Relaxed structures from a DFT study of RuCp2 adsorbed on hydroxylated wurtzite ZnO(0001), with 5.6 bridging OH per nm²

They can include metastable forms and reference structures, such as a clean host or a free molecule. Learned potentials proposed many of the starting structures, and made any amorphous part.

A slab (C10H22O54RuZn48), relaxed in r2SCAN+rVV10 with the first 54 atoms held:
135
Lattice="11.174 0 0 -5.587 9.677 0 0 0 33" pbc="T T F"
H 0.863 1.576 5
H 6.45 1.576 5
H 0.863 4.802 5
H 6.45 4.801 5
H 0.863 8.027 5
H 6.45 8.027 5
O 0.86 1.577 5.964
O 6.447 1.577 5.964
O 3.672 3.197 5.997
O 9.259 3.197 5.997
O 0.86 4.803 5.964
O 6.447 4.803 5.964
O -1.915 6.423 5.997
O 3.672 6.423 5.997
O 0.86 8.028 5.964
O 6.447 8.029 5.964
O -1.915 9.648 5.997
O 3.672 9.649 5.997
Zn 4.475 1.585 6.592
Zn 10.062 1.585 6.592
Zn 1.898 3.19 6.626
Zn 7.486 3.19 6.626
Zn -1.112 4.81 6.592
Zn 4.475 4.81 6.592
Zn -3.688 6.416 6.626
Zn 1.899 6.416 6.626
Zn -1.112 8.036 6.592
Zn 4.475 8.036 6.592
Zn -3.688 9.642 6.626
Zn 1.898 9.642 6.626
O 4.606 1.587 8.586
O 10.193 1.587 8.586
O 1.752 3.179 8.559
O 7.339 3.179 8.559
O -0.981 4.812 8.586
O 4.606 4.812 8.586
O 1.752 6.405 8.559
O 7.339 6.405 8.559
O -0.981 8.038 8.586
O 4.606 8.038 8.586
O -3.836 9.63 8.559
O 1.752 9.63 8.559
Zn 3.638 3.2 9.166
Zn 9.225 3.2 9.166
Zn -1.949 6.425 9.166
Zn 3.638 6.425 9.166
Zn -1.949 9.651 9.166
Zn 3.638 9.651 9.166
Zn 0.864 1.565 9.272
Zn 6.451 1.565 9.272
Zn 0.864 4.791 9.272
Zn 6.451 4.79 9.272
Zn 0.864 8.016 9.272
Zn 6.451 8.016 9.272
O 3.578 3.2 11.123
O 9.165 3.196 11.128
O -2.001 6.42 11.127
O 3.58 6.42 11.129
O -2.009 9.644 11.126
O 3.578 9.639 11.125
O 0.888 1.576 11.229
O 6.477 1.576 11.229
O 0.886 4.803 11.23
O 6.472 4.802 11.231
O 0.887 8.026 11.231
O 6.471 8.027 11.231
Zn 4.556 1.586 11.658
Zn 10.141 1.577 11.661
Zn -1.03 4.806 11.68
Zn 4.555 4.809 11.681
Zn -1.029 8.035 11.677
Zn 4.555 8.031 11.683
Zn 1.779 3.19 11.958
Zn 7.363 3.19 11.96
Zn 1.779 6.415 11.963
Zn 7.371 6.415 11.952
Zn -3.811 9.64 11.958
Zn 1.778 9.639 11.961
O 4.528 1.595 13.578
O 10.112 1.565 13.582
O -1.052 4.798 13.608
O 4.535 4.807 13.608
O -1.05 8.044 13.604
O 4.532 8.026 13.612
O 1.791 3.193 13.963
O 7.378 3.2 13.976
O 1.793 6.413 13.975
O 7.4 6.42 13.957
O -3.797 9.637 13.973
O 1.789 9.638 13.969
Zn 3.705 3.195 14.311
Zn 9.304 3.174 14.286
Zn -1.859 6.423 14.304
Zn 3.71 6.415 14.315
Zn 3.703 9.64 14.314
Zn -1.871 9.665 14.284
Zn 0.663 1.573 14.564
Zn 6.249 1.586 14.565
Zn 0.674 4.8 14.575
Zn 6.265 4.817 14.562
Zn 0.672 8.031 14.578
Zn 6.264 8.021 14.562
O 5.264 0.01 15.69
O -0.31 3.157 15.687
O 5.242 3.179 15.704
O -0.315 6.43 15.702
O 5.303 6.414 15.692
O 5.248 9.655 15.702
H 8.47 4.624 16.422
H -2.779 8.261 16.445
H 5.076 0.103 16.627
H 10.698 0.084 16.647
H -0.493 3.08 16.627
H 5.092 3.065 16.646
H -0.569 6.449 16.632
H 5.249 6.402 16.651
C 8.402 4.623 17.502
C -2.842 8.245 17.524
H 6.2 4.579 17.864
H 6.131 8.203 17.895
H -0.622 4.663 18.135
H -0.689 8.271 18.154
C 7.2 4.599 18.271
C -4.042 8.216 18.298
C -1.667 4.641 18.41
C -1.734 8.255 18.43
Ru -2.873 6.425 18.721
C -2.189 4.627 19.74
C 7.56 4.601 19.654
C -3.678 8.208 19.68
C -2.252 8.234 19.762
H 6.875 4.583 20.488
H -4.36 8.19 20.516
H -1.607 4.63 20.649
H -1.668 8.24 20.67

A slab (C10H22O54RuZn48), relaxed in r2SCAN+rVV10 with the first 54 atoms held:
135
Lattice="11.174 0 0 -5.587 9.677 0 0 0 33" pbc="T T F"
H 0.863 1.576 5
H 6.45 1.576 5
H 0.863 4.802 5
H 6.45 4.801 5
H 0.863 8.027 5
H 6.45 8.027 5
O 0.86 1.577 5.964
O 6.447 1.577 5.964
O 3.672 3.197 5.997
O 9.259 3.197 5.997
O 0.86 4.803 5.964
O 6.447 4.803 5.964
O -1.915 6.423 5.997
O 3.672 6.423 5.997
O 0.86 8.028 5.964
O 6.447 8.029 5.964
O -1.915 9.648 5.997
O 3.672 9.649 5.997
Zn 4.475 1.585 6.592
Zn 10.062 1.585 6.592
Zn 1.898 3.19 6.626
Zn 7.486 3.19 6.626
Zn -1.112 4.81 6.592
Zn 4.475 4.81 6.592
Zn -3.688 6.416 6.626
Zn 1.899 6.416 6.626
Zn -1.112 8.036 6.592
Zn 4.475 8.036 6.592
Zn -3.688 9.642 6.626
Zn 1.898 9.642 6.626
O 4.606 1.587 8.586
O 10.193 1.587 8.586
O 1.752 3.179 8.559
O 7.339 3.179 8.559
O -0.981 4.812 8.586
O 4.606 4.812 8.586
O 1.752 6.405 8.559
O 7.339 6.405 8.559
O -0.981 8.038 8.586
O 4.606 8.038 8.586
O -3.836 9.63 8.559
O 1.752 9.63 8.559
Zn 3.638 3.2 9.166
Zn 9.225 3.2 9.166
Zn -1.949 6.425 9.166
Zn 3.638 6.425 9.166
Zn -1.949 9.651 9.166
Zn 3.638 9.651 9.166
Zn 0.864 1.565 9.272
Zn 6.451 1.565 9.272
Zn 0.864 4.791 9.272
Zn 6.451 4.79 9.272
Zn 0.864 8.016 9.272
Zn 6.451 8.016 9.272
O 3.584 3.192 11.126
O 9.17 3.189 11.127
O -2.009 6.423 11.126
O 3.578 6.416 11.129
O -2.009 9.645 11.128
O 3.579 9.637 11.126
O 0.891 1.572 11.228
O 6.473 1.571 11.229
O 0.89 4.801 11.229
O 6.473 4.801 11.228
O 0.889 8.024 11.232
O 6.472 8.027 11.232
Zn 4.556 1.58 11.678
Zn 10.147 1.571 11.663
Zn -1.029 4.809 11.659
Zn 4.556 4.805 11.68
Zn -1.028 8.035 11.672
Zn 4.555 8.026 11.681
Zn 1.783 3.186 11.955
Zn 7.363 3.187 11.953
Zn 1.779 6.413 11.968
Zn 7.363 6.412 11.96
Zn -3.808 9.637 11.964
Zn 1.78 9.638 11.961
O 4.534 1.579 13.604
O 10.133 1.555 13.589
O -1.056 4.814 13.584
O 4.534 4.801 13.605
O -1.044 8.041 13.599
O 4.532 8.018 13.609
O 1.8 3.186 13.958
O 7.393 3.187 13.955
O 1.787 6.414 13.984
O 7.384 6.413 13.968
O -3.791 9.636 13.978
O 1.799 9.643 13.971
Zn 9.319 3.179 14.249
Zn 3.711 3.19 14.315
Zn -1.871 6.431 14.284
Zn 3.71 6.407 14.317
Zn -1.872 9.647 14.311
Zn 3.714 9.633 14.309
Zn 0.678 1.576 14.576
Zn 6.264 1.585 14.567
Zn 0.665 4.794 14.567
Zn 6.262 4.794 14.581
Zn 0.674 8.033 14.58
Zn 6.26 8.021 14.573
O -0.293 3.188 15.665
O 5.275 3.188 15.69
O -0.347 6.409 15.71
O 5.277 6.409 15.705
O -0.305 9.639 15.702
O 5.262 9.642 15.709
H -2.521 4.828 16.252
H 5.219 3.205 16.649
H -0.526 3.25 16.599
H -0.544 6.36 16.65
H 5.163 6.362 16.658
H -0.439 9.642 16.654
H 5.119 9.635 16.659
H 8.411 2.198 16.83
C 8.199 4.409 17.14
C 8.085 3.019 17.453
H 0.748 4.861 17.866
C 7.639 5.157 18.219
H 7.572 6.233 18.272
H 0.491 2.263 18.509
C 7.454 2.908 18.729
C 0.285 4.477 18.764
Ru -1.84 3.992 18.951
C 0.147 3.096 19.104
H 7.224 1.988 19.244
C 7.18 4.229 19.204
C -0.285 5.25 19.821
H -0.329 6.328 19.866
H 6.707 4.479 20.141
C -0.507 3.016 20.372
C -0.772 4.348 20.816
H -0.751 2.11 20.904
H -1.254 4.624 21.741

A slab (C10H22O54RuZn48), relaxed in r2SCAN+rVV10 with the first 54 atoms held:
135
Lattice="11.174 0 0 -5.587 9.677 0 0 0 33" pbc="T T F"
H 0.863 1.576 5
H 6.45 1.576 5
H 0.863 4.802 5
H 6.45 4.801 5
H 0.863 8.027 5
H 6.45 8.027 5
O 0.86 1.577 5.964
O 6.447 1.577 5.964
O 3.672 3.197 5.997
O 9.259 3.197 5.997
O 0.86 4.803 5.964
O 6.447 4.803 5.964
O -1.915 6.423 5.997
O 3.672 6.423 5.997
O 0.86 8.028 5.964
O 6.447 8.029 5.964
O -1.915 9.648 5.997
O 3.672 9.649 5.997
Zn 4.475 1.585 6.592
Zn 10.062 1.585 6.592
Zn 1.898 3.19 6.626
Zn 7.486 3.19 6.626
Zn -1.112 4.81 6.592
Zn 4.475 4.81 6.592
Zn -3.688 6.416 6.626
Zn 1.899 6.416 6.626
Zn -1.112 8.036 6.592
Zn 4.475 8.036 6.592
Zn -3.688 9.642 6.626
Zn 1.898 9.642 6.626
O 4.606 1.587 8.586
O 10.193 1.587 8.586
O 1.752 3.179 8.559
O 7.339 3.179 8.559
O -0.981 4.812 8.586
O 4.606 4.812 8.586
O 1.752 6.405 8.559
O 7.339 6.405 8.559
O -0.981 8.038 8.586
O 4.606 8.038 8.586
O -3.836 9.63 8.559
O 1.752 9.63 8.559
Zn 3.638 3.2 9.166
Zn 9.225 3.2 9.166
Zn -1.949 6.425 9.166
Zn 3.638 6.425 9.166
Zn -1.949 9.651 9.166
Zn 3.638 9.651 9.166
Zn 0.864 1.565 9.272
Zn 6.451 1.565 9.272
Zn 0.864 4.791 9.272
Zn 6.451 4.79 9.272
Zn 0.864 8.016 9.272
Zn 6.451 8.016 9.272
O 3.58 3.191 11.128
O 9.168 3.198 11.127
O -2.007 6.423 11.127
O 3.58 6.414 11.127
O -2.006 9.645 11.127
O 3.581 9.639 11.127
O 0.889 1.576 11.23
O 6.473 1.575 11.229
O 0.892 4.801 11.229
O 6.472 4.803 11.231
O 0.885 8.024 11.231
O 6.478 8.026 11.229
Zn 4.556 1.58 11.681
Zn 10.143 1.581 11.661
Zn -1.026 4.813 11.665
Zn 4.556 4.803 11.68
Zn -1.031 8.034 11.68
Zn 4.56 8.025 11.667
Zn 1.781 3.188 11.964
Zn 7.363 3.188 11.956
Zn 1.781 6.415 11.963
Zn 7.367 6.413 11.963
Zn -3.806 9.639 11.96
Zn 1.776 9.639 11.956
O 4.534 1.578 13.606
O 10.11 1.583 13.585
O -1.037 4.825 13.591
O 4.533 4.797 13.607
O -1.053 8.037 13.607
O 4.547 8.012 13.593
O 1.791 3.191 13.976
O 7.387 3.191 13.963
O 1.8 6.421 13.973
O 7.386 6.411 13.974
O -3.793 9.64 13.969
O 1.802 9.639 13.962
Zn 3.711 3.187 14.316
Zn 9.31 3.216 14.266
Zn -1.871 6.425 14.309
Zn 3.717 6.411 14.311
Zn -1.877 9.647 14.319
Zn 3.726 9.627 14.268
Zn 0.659 1.575 14.56
Zn 6.262 1.575 14.584
Zn 0.678 4.81 14.581
Zn 6.263 4.796 14.57
Zn 0.677 8.037 14.568
Zn 6.264 8.025 14.58
O -0.331 3.196 15.692
O 5.278 3.188 15.699
O -0.31 6.417 15.702
O 5.275 6.415 15.705
O -0.31 9.646 15.698
O 5.269 9.641 15.683
H 8.722 1.654 16.119
H 10.634 0.062 16.616
H -0.543 3.104 16.628
H 5.199 0.009 16.655
H 5.184 3.149 16.655
H -0.447 6.408 16.653
H 5.134 6.415 16.655
C 8.277 1.525 17.094
H 2.58 8.976 17.291
H 0.922 1.68 17.629
C 8.001 0.275 17.725
H 7.976 3.632 17.782
C 7.899 2.573 17.985
C 0.455 1.532 18.592
H 5.96 8.979 18.765
Ru 9.466 1.371 18.918
C 7.45 0.55 19.014
C 0.161 0.27 19.194
C 7.387 1.97 19.175
H 0.128 3.621 19.326
C 0.034 2.558 19.491
H 1.547 9.493 19.739
H 7.016 2.492 20.043
C 10.735 0.517 20.467
C -0.516 1.932 20.651
H 4.817 9.444 21.169
H -0.917 2.437 21.516

A slab (C10H22O54RuZn48), relaxed in r2SCAN+rVV10 with the first 54 atoms held:
135
Lattice="11.174 0 0 -5.587 9.677 0 0 0 33" pbc="T T F"
H 0.863 1.576 5
H 6.45 1.576 5
H 0.863 4.802 5
H 6.45 4.801 5
H 0.863 8.027 5
H 6.45 8.027 5
O 0.86 1.577 5.964
O 6.447 1.577 5.964
O 3.672 3.197 5.997
O 9.259 3.197 5.997
O 0.86 4.803 5.964
O 6.447 4.803 5.964
O -1.915 6.423 5.997
O 3.672 6.423 5.997
O 0.86 8.028 5.964
O 6.447 8.029 5.964
O -1.915 9.648 5.997
O 3.672 9.649 5.997
Zn 4.475 1.585 6.592
Zn 10.062 1.585 6.592
Zn 1.898 3.19 6.626
Zn 7.486 3.19 6.626
Zn -1.112 4.81 6.592
Zn 4.475 4.81 6.592
Zn -3.688 6.416 6.626
Zn 1.899 6.416 6.626
Zn -1.112 8.036 6.592
Zn 4.475 8.036 6.592
Zn -3.688 9.642 6.626
Zn 1.898 9.642 6.626
O 4.606 1.587 8.586
O 10.193 1.587 8.586
O 1.752 3.179 8.559
O 7.339 3.179 8.559
O -0.981 4.812 8.586
O 4.606 4.812 8.586
O 1.752 6.405 8.559
O 7.339 6.405 8.559
O -0.981 8.038 8.586
O 4.606 8.038 8.586
O -3.836 9.63 8.559
O 1.752 9.63 8.559
Zn 3.638 3.2 9.166
Zn 9.225 3.2 9.166
Zn -1.949 6.425 9.166
Zn 3.638 6.425 9.166
Zn -1.949 9.651 9.166
Zn 3.638 9.651 9.166
Zn 0.864 1.565 9.272
Zn 6.451 1.565 9.272
Zn 0.864 4.791 9.272
Zn 6.451 4.79 9.272
Zn 0.864 8.016 9.272
Zn 6.451 8.016 9.272
O 3.58 3.195 11.129
O 9.167 3.188 11.126
O -2.004 6.423 11.126
O 3.585 6.418 11.126
O 3.581 9.642 11.127
O -2.006 9.65 11.126
O 0.891 1.576 11.231
O 6.473 1.574 11.232
O 0.891 4.8 11.229
O 6.474 4.8 11.228
O 0.893 8.028 11.228
O 6.474 8.028 11.23
Zn 4.557 1.584 11.681
Zn 10.148 1.576 11.669
Zn -1.029 4.804 11.659
Zn 4.557 4.806 11.681
Zn -1.025 8.039 11.663
Zn 4.557 8.031 11.68
Zn 1.781 3.188 11.966
Zn 7.364 3.189 11.96
Zn 1.784 6.414 11.956
Zn 7.364 6.413 11.955
Zn -3.806 9.639 11.96
Zn 1.781 9.641 11.963
O 4.536 1.589 13.609
O 10.134 1.566 13.596
O -1.056 4.798 13.583
O 4.538 4.806 13.605
O 4.54 8.028 13.606
O -1.036 8.052 13.588
O 1.791 3.189 13.98
O 7.387 3.19 13.968
O 1.803 6.417 13.96
O 7.396 6.417 13.959
O -3.784 9.636 13.97
O 1.802 9.645 13.975
Zn 3.713 3.2 14.317
Zn 9.308 3.176 14.278
Zn -1.853 6.432 14.257
Zn 3.716 6.416 14.315
Zn 3.72 9.639 14.311
Zn -1.868 9.651 14.307
Zn 0.678 1.571 14.578
Zn 6.264 1.584 14.573
Zn 0.666 4.81 14.562
Zn 6.266 4.809 14.585
Zn 0.683 8.031 14.574
Zn 6.269 8.02 14.568
O -0.337 3.198 15.704
O 5.279 3.2 15.704
O -0.296 6.422 15.667
O 5.281 6.42 15.693
O -0.314 9.643 15.705
O 5.285 9.648 15.701
H -2.478 4.747 16.203
H -0.539 3.28 16.642
H -0.523 6.345 16.602
H 5.166 3.246 16.658
H 5.215 6.401 16.651
H -0.456 9.642 16.656
H 5.149 9.668 16.651
H -2.814 7.316 16.954
C -2.925 5.085 17.128
C -3.086 6.445 17.534
H 0.82 4.629 17.781
H 7.724 3.165 18.149
C 7.751 4.244 18.169
H 0.534 7.211 18.478
C 0.373 4.99 18.696
C -3.685 6.446 18.831
Ru -1.758 5.43 18.937
C 0.216 6.362 19.065
C 7.282 5.086 19.223
H -3.937 7.319 19.412
H -0.181 3.109 19.779
C -0.16 4.188 19.752
H 6.845 4.755 20.153
C -0.413 6.407 20.346
C -0.644 5.063 20.772
H -0.664 7.299 20.899
H -1.101 4.762 21.702
